Relaxed structures from a DFT study of these cases:
- an O vacancy with 2 N in place of 2 O beside it near the interface of amorphous HfO2 on amorphous In2O3
- an O vacancy near the interface of amorphous HfO2 on amorphous In2O3

They can include metastable forms and reference structures, such as a clean host or a free molecule. Learned potentials proposed many of the starting structures, and made any amorphous part.

A periodic cell (Hf40In52N2O155, charge +1, net moment 1 μB), relaxed in r2SCAN:
249
Lattice="11 0 0 0 11 0 0 0 26.2338" pbc="T T T"
Hf 7.588 8.186 0.029
O 0.053 9.596 0.095
O 1.554 1.05 0.24
Hf 5.38 5.405 0.176
O 9.49 7.171 0.185
O 5.812 9.517 0.28
In 9.532 0.04 0.439
O 10.884 4.596 0.57
O 3.791 6.494 0.577
O 7.586 0.915 0.686
In 1.722 5.743 0.818
O 2.71 3.742 0.966
O 2.911 9.811 1.05
In 0.766 2.827 1.242
In 5.671 0.38 1.421
In 4.312 8.305 1.464
O 3.821 1.352 1.646
O 8.65 9.363 1.551
O 9.966 1.761 1.695
O 6.553 7.462 1.726
In 10.708 8.439 1.94
In 8.005 2.809 2.001
O 5.541 4.704 2.012
O 1.529 7.453 2.159
In 2.218 0.178 2.472
O 6.135 2.091 2.643
In 4.219 3.14 2.693
O 1.109 4.95 2.912
O 8.262 4.694 2.961
O 0.271 10.259 3.107
O 1.384 2.003 3.16
In 7.423 9.057 3.22
O 5.617 10.184 3.223
In 6.538 5.932 3.376
O 4.242 7.529 3.431
In 10.152 5.355 3.515
O 9.886 7.467 3.637
In 10.349 1.343 3.788
In 2.361 6.528 3.86
O 8.331 1.934 4.002
O 3.528 4.521 4.188
In 6.4 0.921 4.525
O 7.093 7.539 4.536
O 2.736 10.587 4.492
O 4.397 1.993 4.637
O 10.452 3.411 4.562
In 1.58 3.637 4.612
O 7.929 10.34 4.847
In 4.285 9.061 4.888
In 0.864 9.67 5.116
In 8.379 3.553 5.429
O 6.473 4.959 5.36
O 2.268 8.1 5.364
O 9.3 5.495 5.612
O 1.327 5.601 5.605
In 8.943 7.533 5.599
O 10.719 0.509 5.664
In 4.838 3.71 5.789
In 3.256 0.897 6.121
O 6.795 2.327 6.173
O 5.144 10.68 6.171
O 1.857 2.566 6.389
O 10.372 8.89 6.438
In 8.996 10.558 6.598
O 4.654 7.896 6.661
In 10.795 5.004 7.023
In 2.68 6.735 7.043
In 6.082 6.315 7.073
O 4.239 5.186 7.237
O 7.612 7.863 7.185
O 4.263 2.344 7.449
O 9.697 3.139 7.369
In 0.352 1.594 7.496
O 1.904 10.886 7.541
In 6.051 1.347 7.832
In 5.763 9.305 7.889
O 7.44 10.738 8.062
O 1.613 5.033 8.166
O 10.113 6.489 8.333
O 10.143 0.093 8.354
In 3.005 3.604 8.528
O 7.316 5.136 8.578
O 1.719 7.704 8.61
In 0.354 9.242 8.561
O 4.733 10.942 8.986
In 8.274 7.16 9.099
O 5.982 7.626 9.131
O 1.537 2.147 9.341
In 8.721 3.491 9.295
In 2.676 0.309 9.551
O 6.661 2.372 9.568
In 0.726 6.062 9.742
O 9.566 8.854 9.705
O 10.47 4.349 9.963
In 8.658 10.804 9.969
O 4.065 4.14 10.205
In 6.053 4.487 10.152
O 1.348 9.98 10.42
O 9.351 1.806 10.609
In 5.611 0.81 10.82
O 6.695 9.995 10.858
In 0.373 2.876 11.074
O 7.923 7.294 11.208
In 5.688 7.984 11.175
O 3.623 1.052 11.313
O 7.846 4.267 11.285
O 3.575 7.417 11.27
O 0.465 7.157 11.479
O 1.667 4.728 11.552
O 5.731 5.869 11.749
In 9.686 8.273 11.825
In 2.004 8.611 11.845
In 3.653 5.398 11.959
O 9.05 10.305 12.048
In 8.292 2.59 12.4
O 6.718 1.217 12.492
O 0.984 1.614 12.763
In 7.665 5.844 12.761
O 10.239 3.678 12.875
In 3.084 2.155 12.983
In 0.229 5.517 12.978
O 4.393 3.695 13.162
O 5.814 8.675 13.201
In 7.181 10.266 13.178
In 10.478 0.012 13.344
O 0.21 9.072 13.318
O 9.495 6.791 13.427
O 3.105 9.075 13.564
O 9.256 1.587 14.014
O 7.194 3.525 14.165
O 3.947 6.099 14.198
O 1.541 4.022 14.295
O 3.641 1.011 14.619
Hf 0.126 2.692 14.614
O 6.671 6.041 14.598
O 8.732 9.331 14.644
Hf 4.511 8.105 14.714
Hf 5.37 4.331 14.816
O 0.765 6.489 14.783
In 2.226 10.439 14.825
O 6.876 0.365 15.139
Hf 10.43 8.059 15.128
O 0.5 0.59 15.163
Hf 7.904 2.215 15.583
Hf 2.406 5.548 15.556
O 9.667 3.647 15.663
O 1.185 8.878 15.764
O 6.158 8.462 15.851
O 3.558 3.891 16.001
O 3.834 9.764 16.117
Hf 4.905 0.63 16.215
O 5.863 2.622 16.23
O 9.161 6.543 16.27
O 3.335 7.205 16.397
Hf 8.073 10.079 16.446
Hf 7.092 6.85 16.463
O 9.132 0.843 16.578
O 0.895 2.487 16.681
O 5.647 5.364 16.731
O 10.002 9.321 16.883
Hf 9.323 4.767 17.264
Hf 0.057 0.804 17.386
O 1.716 5.118 17.436
Hf 2.274 8.568 17.414
O 7.991 3.247 17.461
O 6.268 10.774 17.499
O 3.633 1.095 17.67
Hf 2.584 3.199 17.71
O 7.782 8.39 17.77
Hf 6.207 3.995 18.014
O 1.451 10.445 17.965
O 0.659 7.518 18.149
O 7.585 5.636 18.283
O 4.447 3.267 18.589
O 10.523 4.511 18.804
Hf 9.92 8.632 18.833
O 8.554 10.388 18.787
O 10.114 1.573 19.055
O 1.579 1.774 19.096
Hf 6.647 9.664 19.078
O 3.044 8.912 19.348
Hf 2.885 0.13 19.381
Hf 0.996 5.799 19.379
O 5.777 7.902 19.461
N 2.229 4.17 19.758
O 8.974 7.236 19.916
O 4.915 10.498 19.959
O 6.055 4.493 20.131
Hf 0.201 2.97 20.166
Hf 7.039 6.461 20.266
O 10.507 9.889 20.298
Hf 8.962 0.561 20.436
O 7.124 1.675 20.555
Hf 4.133 3.491 20.576
O 0.436 7.379 20.666
O 3.671 1.491 20.948
Hf 4.324 8.496 21.021
O 7.271 10.169 21.042
O 0.103 4.915 21.213
O 9.473 2.51 21.308
O 8.317 5.171 21.331
O 1.968 10.647 21.288
Hf 5.676 0.617 21.605
O 5.449 6.935 21.697
Hf 7.39 3.438 21.754
Hf 0.856 9.011 21.77
N 3.122 4.673 21.893
Hf 9.796 6.543 21.869
O 0.947 2.5 22.022
O 7.782 7.637 22.031
O 2.722 7.928 22.092
O 5.381 2.676 22.21
O 9.296 0.144 22.397
O 4.764 9.89 22.444
O 10.014 8.54 22.677
Hf 2.283 1.108 22.767
Hf 1.233 4.495 23.024
Hf 8.125 9.538 22.954
O 6.366 4.712 23.1
Hf 10.095 1.864 23.324
O 0.504 6.452 23.274
O 6.688 0.239 23.486
O 8.077 2.72 23.451
Hf 6.626 6.646 23.466
Hf 4.326 4.343 23.564
O 0.701 0.63 23.837
O 2.888 2.769 23.869
O 8.984 6.351 23.893
O 1.198 9.009 23.871
O 10.635 3.721 24.058
Hf 2.65 7.247 24.11
O 4.672 6.316 24.214
O 6.569 8.619 24.215
O 3.28 0.224 24.326
O 2.494 5.199 24.454
Hf 5.105 10.136 24.566
Hf 10.512 7.904 24.736
O 8.859 9.291 24.911
O 9.2 1.208 25.009
O 3.581 8.812 24.994
Hf 7.253 1.9 25.115
O 5.002 3.71 25.427
O 5.354 1.032 25.546
In 9.34 4.91 25.454
Hf 1.871 10.181 25.505
O 6.95 6.35 25.579
O 1.256 7.26 25.642
In 3.427 2.139 25.865
O 7.833 3.593 26.179

A periodic cell (Hf40In52N2O155, charge +1, net moment 1 μB), relaxed in r2SCAN:
249
Lattice="11 0 0 0 11 0 0 0 26.2338" pbc="T T T"
O 10.927 9.536 0.013
Hf 5.381 5.585 0.155
O 5.849 9.576 0.245
O 9.532 7.252 0.319
Hf 7.716 8.242 0.257
O 10.916 4.605 0.436
O 1.06 0.891 0.538
O 3.75 6.627 0.489
In 9.81 0.253 0.63
O 7.722 0.91 0.733
In 1.686 5.778 0.805
O 2.678 3.774 0.921
O 2.819 9.793 1.11
In 0.75 2.918 1.345
In 5.708 0.442 1.377
In 4.332 8.4 1.48
O 3.768 1.392 1.558
O 8.677 9.441 1.702
O 6.455 7.492 1.77
O 9.898 2.012 1.87
In 7.944 2.921 2.009
O 5.484 4.772 1.968
In 10.683 8.434 1.952
O 1.492 7.425 2.171
In 2.141 0.226 2.464
O 6.096 2.136 2.611
In 4.194 3.17 2.665
O 8.22 4.806 2.933
O 1.026 4.884 2.861
O 0.191 10.291 3.087
O 1.366 2.036 3.242
O 5.572 10.255 3.201
In 7.383 9.17 3.312
In 6.461 5.988 3.391
O 4.213 7.564 3.441
In 10.111 5.375 3.568
O 9.988 7.49 3.742
In 2.336 6.539 3.85
In 10.281 1.46 3.892
O 8.243 2.054 4.072
O 3.497 4.557 4.156
In 6.335 0.993 4.542
O 7.109 7.583 4.534
O 2.663 10.61 4.495
O 4.346 2.027 4.621
In 1.577 3.656 4.629
O 10.434 3.48 4.704
In 4.208 9.092 4.901
O 7.865 10.454 4.903
In 0.78 9.657 5.062
O 6.405 5.004 5.357
O 2.217 8.118 5.354
In 8.278 3.606 5.517
O 9.21 5.512 5.643
O 1.29 5.626 5.561
In 8.931 7.55 5.631
O 10.679 0.515 5.687
In 4.79 3.725 5.802
In 3.198 0.904 6.125
O 6.689 2.387 6.226
O 5.076 10.698 6.174
O 1.816 2.574 6.407
O 10.34 8.921 6.464
In 8.957 10.575 6.642
O 4.608 7.917 6.664
In 10.758 4.956 6.959
In 2.639 6.75 7.02
In 6.028 6.337 7.099
O 4.185 5.202 7.225
O 7.573 7.889 7.186
O 9.646 3.121 7.405
In 0.323 1.59 7.519
O 4.206 2.34 7.456
O 1.868 10.893 7.587
In 5.992 1.355 7.878
In 5.718 9.32 7.903
O 1.562 5.009 8.105
O 7.389 10.75 8.075
O 10.063 6.428 8.292
O 10.103 0.109 8.384
In 2.96 3.604 8.532
O 7.292 5.12 8.554
O 1.675 7.696 8.586
In 0.365 9.288 8.554
O 4.701 10.942 9.023
In 8.254 7.145 9.067
O 5.952 7.622 9.12
O 1.511 2.14 9.346
In 8.728 3.478 9.328
In 2.664 0.321 9.598
O 6.64 2.344 9.611
In 0.684 6.043 9.669
O 9.557 8.851 9.675
O 10.464 4.335 10.035
In 8.607 10.781 9.998
In 6.055 4.453 10.135
O 4.067 4.155 10.156
O 1.343 9.961 10.438
O 9.344 1.759 10.624
O 6.681 9.996 10.844
In 5.582 0.804 10.891
In 0.381 2.801 11.084
O 7.93 7.267 11.172
In 5.702 7.981 11.175
O 3.597 1.103 11.35
O 7.851 4.218 11.273
O 3.598 7.399 11.26
O 0.473 7.109 11.413
O 1.712 4.658 11.505
O 5.752 5.856 11.708
In 9.703 8.238 11.752
In 2.011 8.562 11.833
In 3.681 5.363 11.927
O 9.017 10.228 12.116
In 8.318 2.545 12.412
O 6.738 1.178 12.541
In 7.673 5.802 12.712
O 0.967 1.505 12.754
In 0.225 5.423 12.828
O 10.264 3.597 12.865
In 3.055 2.186 13.074
O 4.492 3.644 13.11
O 5.851 8.669 13.209
O 9.52 6.739 13.348
O 0.214 8.983 13.261
In 7.198 10.252 13.269
In 10.526 10.94 13.33
O 3.092 8.991 13.577
O 9.295 1.514 14.024
O 7.272 3.533 14.133
O 4.019 6.026 14.125
O 1.668 3.805 14.194
O 6.73 6.049 14.547
O 3.679 0.916 14.599
Hf 0.162 2.582 14.633
O 0.828 6.351 14.596
Hf 4.532 8.037 14.712
Hf 5.44 4.313 14.765
O 8.82 9.213 14.886
In 2.245 10.332 14.869
Hf 10.429 7.86 14.987
O 6.959 0.324 15.204
O 0.526 0.456 15.179
Hf 2.449 5.446 15.426
Hf 7.967 2.224 15.578
O 9.745 3.648 15.615
O 1.085 8.727 15.797
O 3.635 3.845 15.922
O 6.106 8.385 15.911
O 3.828 9.7 16.14
Hf 4.928 0.569 16.203
O 5.938 2.595 16.207
O 9.257 6.525 16.177
O 3.297 7.146 16.235
Hf 7.179 6.851 16.412
O 9.186 0.941 16.63
O 0.94 2.389 16.612
Hf 8.152 10.15 16.616
O 5.727 5.367 16.673
Hf 9.441 4.763 17.234
O 10.177 9.757 17.23
O 1.728 5.087 17.296
Hf 0.099 0.653 17.448
O 8.082 3.261 17.426
Hf 2.173 8.314 17.403
O 6.218 10.651 17.515
O 3.642 1.163 17.591
Hf 2.594 3.19 17.602
O 7.907 8.361 17.785
Hf 6.29 3.996 17.95
O 0.418 7.409 18.063
O 7.699 5.636 18.201
O 1.722 10.172 18.192
O 4.48 3.347 18.506
O 10.612 4.488 18.768
Hf 9.925 8.651 18.914
O 8.344 10.396 18.903
O 1.548 1.755 18.972
O 10.143 1.503 19.062
O 2.835 7.157 19.168
Hf 6.469 9.568 19.167
Hf 2.929 0.313 19.397
Hf 1.155 5.885 19.36
O 5.72 7.714 19.504
N 2.215 4.025 19.701
O 9.088 7.143 19.936
O 4.806 10.553 19.891
O 6.172 4.487 20.019
Hf 0.229 2.986 20.124
Hf 7.201 6.385 20.193
Hf 8.908 0.621 20.423
O 10.447 9.928 20.355
Hf 4.183 3.589 20.454
O 7.155 1.776 20.586
O 0.51 7.494 20.683
O 3.683 1.662 20.847
Hf 3.978 7.069 20.862
O 7.074 10.198 21.088
O 0.222 4.969 21.168
O 1.968 10.701 21.182
O 9.535 2.542 21.3
O 8.402 5.166 21.382
Hf 5.621 0.698 21.549
N 3.35 5.167 21.568
O 5.7 6.526 21.693
Hf 7.466 3.473 21.847
Hf 0.857 9.123 21.81
Hf 9.887 6.582 21.884
O 1.041 2.466 21.959
O 7.876 7.667 22.009
O 5.403 2.88 22.136
O 2.853 8.033 22.144
O 9.269 0.179 22.373
O 10.041 8.584 22.725
O 4.242 10.901 22.744
Hf 2.493 1.087 22.782
Hf 1.322 4.492 22.937
Hf 8.05 9.582 22.91
Hf 10.237 1.805 23.256
O 6.561 4.724 23.331
O 0.551 6.454 23.257
O 6.757 0.333 23.472
O 8.264 2.749 23.498
Hf 4.487 4.484 23.479
Hf 6.755 6.745 23.493
O 3.005 2.935 23.578
O 0.818 0.561 23.748
O 6.229 8.794 23.731
O 9.059 6.333 23.93
O 1.214 9.005 23.899
O 10.79 3.701 23.968
O 4.746 6.436 24.166
Hf 2.685 7.337 24.167
O 2.603 5.267 24.292
Hf 5.081 10.311 24.547
O 3.133 0.564 24.825
Hf 10.485 7.911 24.753
O 8.603 9.086 24.842
O 9.396 1.135 25.014
O 3.548 8.999 24.968
Hf 7.456 1.793 25.102
In 9.393 4.743 25.293
O 4.923 3.919 25.401
O 5.498 1.181 25.55
O 6.952 6.565 25.59
O 1.252 7.266 25.639
Hf 1.803 10.21 25.56
In 3.558 2.337 25.824
O 7.867 3.569 26.139

A periodic cell (Hf40In52N2O155, charge +2), relaxed in r2SCAN:
249
Lattice="11 0 0 0 11 0 0 0 26.2338" pbc="T T T"
O 6.077 9.539 0.098
Hf 5.424 5.687 0.21
O 3.654 6.65 0.283
Hf 7.722 8.167 0.405
O 10.885 4.513 0.464
O 9.665 7.307 0.462
O 1.007 0.843 0.573
In 9.83 0.203 0.674
O 7.764 0.788 0.685
In 1.659 5.691 0.906
O 2.669 3.735 0.958
O 2.831 9.877 0.998
In 5.74 0.347 1.337
In 0.731 2.832 1.312
O 3.788 1.345 1.601
O 6.173 7.368 1.604
In 3.935 8.245 1.623
O 8.708 9.395 1.763
O 9.865 1.966 1.907
In 7.942 2.977 2.006
O 5.376 4.778 2.003
In 10.802 8.409 1.96
O 1.771 7.516 2.176
In 2.141 0.215 2.471
O 6.115 2.1 2.525
In 4.191 3.155 2.691
O 8.159 4.897 2.898
O 1.022 5.013 2.903
O 0.251 10.228 3.075
O 1.354 2.044 3.24
O 5.609 10.263 3.197
In 6.347 6.055 3.402
In 7.458 9.32 3.395
In 10.055 5.375 3.564
O 4.274 7.506 3.582
O 10.225 7.477 3.816
In 10.236 1.5 3.929
In 2.311 6.533 3.979
O 8.213 2.173 4.077
O 3.462 4.574 4.188
O 7.282 7.609 4.425
In 6.32 1.072 4.512
O 2.697 10.586 4.483
O 4.334 2.085 4.591
In 1.56 3.663 4.641
O 10.437 3.512 4.669
O 7.965 10.619 4.881
In 4.266 9.121 4.991
In 0.823 9.639 5.077
O 6.376 5.096 5.354
O 2.267 8.119 5.454
In 8.264 3.655 5.571
In 9.011 7.534 5.649
O 10.731 0.511 5.669
O 9.243 5.503 5.711
O 1.316 5.602 5.668
In 4.778 3.777 5.806
In 3.211 0.923 6.099
O 5.136 10.826 6.088
O 6.646 2.488 6.205
O 1.804 2.585 6.433
O 10.388 8.913 6.487
In 9.03 10.579 6.636
O 4.707 8.017 6.74
In 10.792 4.917 7.055
In 6.04 6.346 7.123
In 2.664 6.75 7.124
O 7.639 7.86 7.228
O 4.199 5.226 7.267
O 4.211 2.358 7.421
O 9.667 3.057 7.387
In 0.357 1.541 7.549
O 1.895 10.872 7.553
In 5.982 1.312 7.771
O 7.457 10.799 7.973
In 5.892 9.279 8.094
O 1.596 5.018 8.203
O 10.195 6.492 8.311
O 10.172 0.032 8.41
In 2.934 3.543 8.517
O 7.352 5.023 8.536
In 0.356 9.167 8.608
O 1.789 7.684 8.753
O 4.683 10.918 8.909
In 8.339 7.023 9.073
O 5.899 7.394 9.083
In 8.709 3.34 9.321
O 1.536 2.077 9.397
In 2.663 0.224 9.562
O 6.654 2.246 9.552
O 9.587 8.769 9.749
In 0.709 6.004 9.801
O 10.441 4.277 9.923
In 8.682 10.712 9.986
In 6.039 4.347 10.066
O 4.046 3.979 10.18
O 6.717 9.804 10.338
O 1.328 9.93 10.501
O 9.376 1.685 10.66
In 5.678 0.593 10.766
In 0.388 2.854 11.1
O 7.929 7.131 11.143
In 5.788 7.826 11.082
O 3.7 0.739 11.348
O 7.809 4.084 11.268
O 1.615 4.709 11.509
O 0.467 7.123 11.54
O 5.703 5.708 11.647
O 3.681 7.374 11.801
In 3.635 5.169 11.927
In 9.633 8.185 11.864
In 1.979 8.583 11.945
O 8.973 10.202 12.141
In 8.28 2.444 12.426
O 6.738 0.996 12.475
In 7.647 5.659 12.704
O 1.069 1.557 12.788
O 10.238 3.584 12.845
O 5.877 8.758 12.927
In 3.227 1.798 13.019
In 0.181 5.471 13.026
O 4.41 3.43 13.129
In 10.575 10.981 13.282
O 9.411 6.67 13.392
O 0.097 8.994 13.403
In 7.235 10.211 13.478
O 3.082 9.134 13.673
O 9.288 1.486 14.048
O 3.847 5.783 14.062
O 7.206 3.504 14.177
Hf 4.53 7.769 14.152
O 1.478 4.068 14.271
O 6.392 6.126 14.332
Hf 0.169 2.65 14.621
O 3.789 0.796 14.776
Hf 5.3 4.247 14.773
O 0.651 6.453 14.881
O 8.518 9.153 14.884
In 2.3 10.366 15.101
O 0.563 0.557 15.202
Hf 10.338 8.023 15.243
O 6.914 0.379 15.313
Hf 2.369 5.526 15.51
Hf 7.987 2.229 15.635
O 9.69 3.642 15.603
O 5.755 8.429 15.551
O 1.072 8.911 15.874
O 3.564 3.86 15.952
O 3.261 7.35 15.977
O 9.001 6.553 16.119
Hf 6.951 6.964 16.228
O 5.918 2.612 16.312
Hf 5.01 0.678 16.427
O 0.948 2.549 16.634
O 5.734 5.367 16.595
O 9.201 0.822 16.664
Hf 8.067 10.105 16.709
O 9.844 9.143 17.033
O 3.513 10.084 17.11
Hf 9.352 4.844 17.181
Hf 0.143 0.855 17.426
O 8.088 3.268 17.448
Hf 2.3 8.403 17.376
O 1.955 5.267 17.476
O 7.194 8.337 17.702
O 6.29 10.798 17.71
O 3.815 1.531 17.785
Hf 2.639 3.302 17.756
Hf 6.288 4.047 17.98
O 0.497 7.437 18.014
O 7.64 5.672 18.177
O 1.208 10.252 18.298
O 4.41 3.889 18.65
O 10.626 4.572 18.639
O 1.548 1.799 18.94
O 8.48 10.149 18.917
O 10.084 1.556 19.02
Hf 10.251 8.754 19.025
O 2.866 7.47 19.123
Hf 2.937 0.234 19.178
Hf 1.147 5.978 19.321
Hf 6.452 9.453 19.251
O 9.093 7.313 19.807
N 2.139 4.02 19.885
O 4.777 10.446 19.887
O 6.433 4.347 20.048
O 5.724 7.614 20.011
Hf 0.151 3.045 20.067
Hf 7.361 6.306 20.146
Hf 8.93 0.553 20.391
O 7.201 1.706 20.54
O 10.53 10.087 20.53
O 3.841 1.66 20.642
Hf 4.225 3.751 20.654
N 2.628 5.177 20.682
O 0.489 7.658 20.652
Hf 3.857 7.041 20.799
O 0.092 4.987 21.086
O 7.106 10.164 21.083
O 2.191 10.671 21.072
O 9.524 2.517 21.284
O 8.564 5.142 21.26
Hf 5.587 0.734 21.394
O 4.873 5.557 21.692
Hf 7.605 3.441 21.776
O 0.961 2.4 21.872
Hf 9.952 6.625 21.865
O 7.855 7.473 22.007
Hf 0.924 9.308 21.955
O 5.609 2.83 22.191
O 2.888 7.973 22.232
O 9.19 0.203 22.367
Hf 2.567 1.195 22.533
O 3.188 3.26 22.688
Hf 1.38 4.541 22.71
O 10.04 8.602 22.781
O 4.375 0.164 22.869
Hf 8.076 9.53 22.861
Hf 10.295 1.738 23.182
O 6.811 4.852 23.234
O 0.585 6.427 23.166
O 0.84 0.204 23.266
O 8.374 2.758 23.537
Hf 4.751 4.514 23.504
O 6.17 8.702 23.478
O 6.984 0.164 23.664
Hf 7.035 6.757 23.78
O 10.99 3.611 23.909
O 2.841 5.357 23.892
O 9.204 6.213 23.962
O 1.233 8.862 24.014
Hf 2.751 7.354 24.295
O 5.049 6.432 24.367
Hf 5.291 10.17 24.499
O 2.682 1.111 24.655
Hf 10.513 7.8 24.802
O 8.392 8.646 24.76
O 3.531 9.222 24.879
O 9.552 1.082 25.001
Hf 7.546 1.661 25.086
In 9.47 4.487 25.173
O 4.977 3.932 25.438
Hf 1.788 10.38 25.42
O 5.474 1.118 25.532
O 1.224 7.006 25.619
O 7.231 6.344 25.777
In 3.712 2.32 25.943
O 7.933 3.44 26.141
O 10.961 9.539 26.147

A periodic cell (Hf40In52N2O155, charge +2), relaxed in r2SCAN:
249
Lattice="11 0 0 0 11 0 0 0 26.2338" pbc="T T T"
Hf 5.395 5.551 0.146
Hf 7.684 8.137 0.223
O 5.823 9.515 0.235
O 9.504 7.172 0.303
O 10.884 4.548 0.401
O 3.715 6.54 0.429
O 1.001 0.838 0.543
In 9.785 0.208 0.659
In 1.677 5.69 0.719
O 7.69 0.866 0.752
O 2.643 3.7 0.91
O 2.762 9.748 1.096
In 0.702 2.869 1.334
In 5.665 0.388 1.365
In 4.255 8.329 1.385
O 3.731 1.336 1.538
O 6.32 7.27 1.56
O 8.632 9.361 1.653
O 9.852 1.986 1.902
O 5.458 4.681 1.945
In 10.693 8.369 1.894
In 7.883 2.877 1.998
O 1.5 7.341 2.097
In 2.089 0.19 2.449
O 6.051 2.071 2.621
In 4.157 3.12 2.639
O 0.955 4.813 2.833
O 0.151 10.226 3.046
O 8.117 4.725 3.099
O 1.304 1.996 3.25
O 5.54 10.231 3.212
In 7.417 9.293 3.301
In 6.242 6.053 3.362
O 4.241 7.502 3.394
In 10.073 5.37 3.539
O 10.009 7.469 3.707
In 2.321 6.496 3.786
In 10.231 1.5 3.948
O 8.191 2.04 4.076
O 3.461 4.558 4.104
O 7.103 7.63 4.382
O 2.62 10.611 4.5
In 6.272 1.006 4.582
O 4.285 2.047 4.623
In 1.559 3.629 4.591
O 10.39 3.512 4.802
In 4.187 9.094 4.836
O 7.835 10.488 4.936
In 0.728 9.627 5.016
In 8.069 3.776 5.269
O 6.268 5.117 5.338
O 2.198 8.101 5.254
O 1.276 5.618 5.514
In 8.86 7.586 5.545
O 10.672 0.515 5.709
O 9.152 5.558 5.651
In 4.715 3.753 5.799
In 3.165 0.916 6.138
O 5.039 10.721 6.137
O 6.633 2.489 6.213
O 1.796 2.604 6.402
O 10.291 8.91 6.437
O 4.556 7.959 6.641
In 8.945 10.591 6.663
In 10.746 4.88 6.828
In 2.588 6.768 6.937
O 7.536 7.923 7.125
O 4.099 5.237 7.201
In 5.946 6.379 7.169
O 4.174 2.377 7.472
In 0.313 1.645 7.571
O 1.854 10.96 7.645
O 9.806 3.175 7.664
In 6.009 1.495 7.947
In 5.653 9.426 7.858
O 1.475 5.051 8.106
O 7.368 10.835 8.081
O 10.08 0.145 8.407
O 1.539 7.743 8.432
In 2.929 3.681 8.53
O 9.803 6.02 8.473
O 7.178 5.199 8.607
In 0.405 9.442 8.552
O 4.686 0.003 9.037
In 8.173 7.276 9.043
O 5.931 7.749 9.089
O 1.511 2.208 9.396
In 9.02 4.029 9.427
In 0.602 6.22 9.567
O 9.623 8.819 9.626
In 2.688 0.412 9.653
O 6.482 2.34 9.767
In 8.612 10.889 9.998
O 4.018 4.347 10.116
In 6.049 4.399 10.198
O 1.387 9.992 10.44
O 10.701 4.593 10.581
O 9.416 1.903 10.651
O 6.671 10.039 10.881
In 5.532 0.833 10.976
In 0.417 2.729 11.191
O 3.602 7.43 11.246
O 7.947 7.368 11.16
In 5.691 8.026 11.156
O 7.92 4.305 11.294
O 0.623 7.08 11.442
O 3.556 1.158 11.451
O 5.785 5.906 11.698
In 9.786 8.242 11.725
In 2.051 8.618 11.864
In 3.719 5.424 11.957
O 9.073 10.248 12.002
O 1.959 4.224 12.076
In 8.339 2.592 12.434
O 6.794 1.191 12.557
In 7.696 5.928 12.698
In 0.232 5.389 12.811
O 0.967 1.472 12.873
O 10.281 3.558 13.047
In 2.997 2.43 13.093
O 4.619 3.703 13.09
O 5.865 8.652 13.203
In 7.234 10.239 13.195
O 9.572 6.767 13.334
O 0.24 9.012 13.251
In 10.464 10.942 13.339
O 3.174 9.103 13.556
O 9.21 1.461 14.066
O 7.281 3.498 14.214
O 3.994 6.125 14.16
O 6.751 6.067 14.538
O 1.589 3.791 14.649
O 0.85 6.401 14.63
O 3.583 1.137 14.738
Hf 0.105 2.553 14.722
Hf 4.57 8.108 14.713
O 8.78 9.256 14.68
Hf 5.484 4.35 14.761
In 2.268 10.483 14.76
Hf 10.481 7.953 15.038
O 6.82 0.271 15.191
O 0.447 0.438 15.204
Hf 2.477 5.544 15.512
Hf 7.901 2.149 15.622
O 9.689 3.528 15.74
O 1.196 8.847 15.703
O 3.728 3.927 15.867
O 6.22 8.436 15.867
O 3.834 9.765 16.102
O 9.273 6.491 16.223
Hf 4.923 0.597 16.261
O 5.903 2.546 16.286
Hf 7.19 6.808 16.422
O 3.383 7.199 16.373
Hf 8.019 9.983 16.483
O 9.036 0.764 16.644
O 5.768 5.359 16.682
O 0.9 2.188 16.876
O 10.08 9.39 16.938
Hf 10.943 0.433 17.298
Hf 9.38 4.707 17.289
Hf 2.292 8.552 17.342
Hf 2.668 3.058 17.399
O 8.05 3.168 17.518
O 1.93 5.049 17.461
O 6.21 10.626 17.558
O 3.611 1.102 17.771
O 7.871 8.294 17.777
Hf 6.262 3.965 17.987
O 0.722 7.431 18.118
O 1.551 10.421 18.083
O 7.682 5.583 18.231
O 4.401 3.461 18.455
O 10.631 4.463 18.764
Hf 9.957 8.527 18.836
O 8.514 10.312 18.808
O 10.484 1.313 19.14
Hf 6.616 9.519 19.151
Hf 1.2 5.763 19.337
O 3.176 8.727 19.254
O 2.034 3.199 19.433
O 5.823 7.683 19.411
Hf 3.07 10.892 19.481
O 9.089 7.086 19.884
O 4.985 10.457 19.998
O 6.175 4.377 20.058
Hf 0.143 2.948 20.179
Hf 7.173 6.299 20.217
N 3.099 5.591 20.342
O 10.472 9.764 20.305
Hf 9.001 0.491 20.42
Hf 4.05 3.484 20.416
O 7.206 1.659 20.547
O 0.538 7.349 20.634
Hf 4.043 7.41 20.666
O 3.663 1.489 20.755
O 7.248 10.133 21.044
O 0.292 4.85 21.126
O 1.916 10.643 21.185
O 9.492 2.432 21.288
O 8.456 5.049 21.308
Hf 5.673 0.653 21.564
O 5.565 6.551 21.614
N 3.145 4.866 21.668
Hf 7.442 3.385 21.772
Hf 9.894 6.482 21.845
Hf 0.875 8.985 21.771
O 1.012 2.374 21.956
O 7.854 7.542 21.962
O 5.361 2.76 22.058
O 2.832 7.976 22.147
O 9.341 0.066 22.364
O 10.033 8.471 22.663
O 4.238 10.844 22.729
Hf 2.483 1.018 22.778
Hf 8.065 9.491 22.879
Hf 1.322 4.415 22.981
O 6.503 4.687 23.176
O 0.57 6.379 23.21
Hf 10.216 1.726 23.285
O 6.769 0.246 23.449
Hf 4.455 4.426 23.439
Hf 6.675 6.697 23.436
O 8.202 2.675 23.47
O 2.989 2.861 23.589
O 6.201 8.738 23.664
O 0.824 0.535 23.81
O 9.086 6.256 23.878
O 1.174 8.956 23.868
O 10.728 3.616 23.955
O 4.706 6.373 24.127
Hf 2.669 7.263 24.139
O 2.566 5.187 24.372
Hf 5.053 10.248 24.528
Hf 10.462 7.835 24.717
O 3.135 0.494 24.825
O 8.576 8.976 24.806
O 9.359 1.057 25.018
O 3.518 8.931 24.962
Hf 7.431 1.738 25.096
In 9.355 4.691 25.264
O 4.946 3.867 25.368
O 5.488 1.113 25.526
O 6.975 6.459 25.477
Hf 1.756 10.167 25.525
O 1.213 7.217 25.606
In 3.56 2.299 25.797
O 7.847 3.516 26.139
O 10.882 9.482 26.221
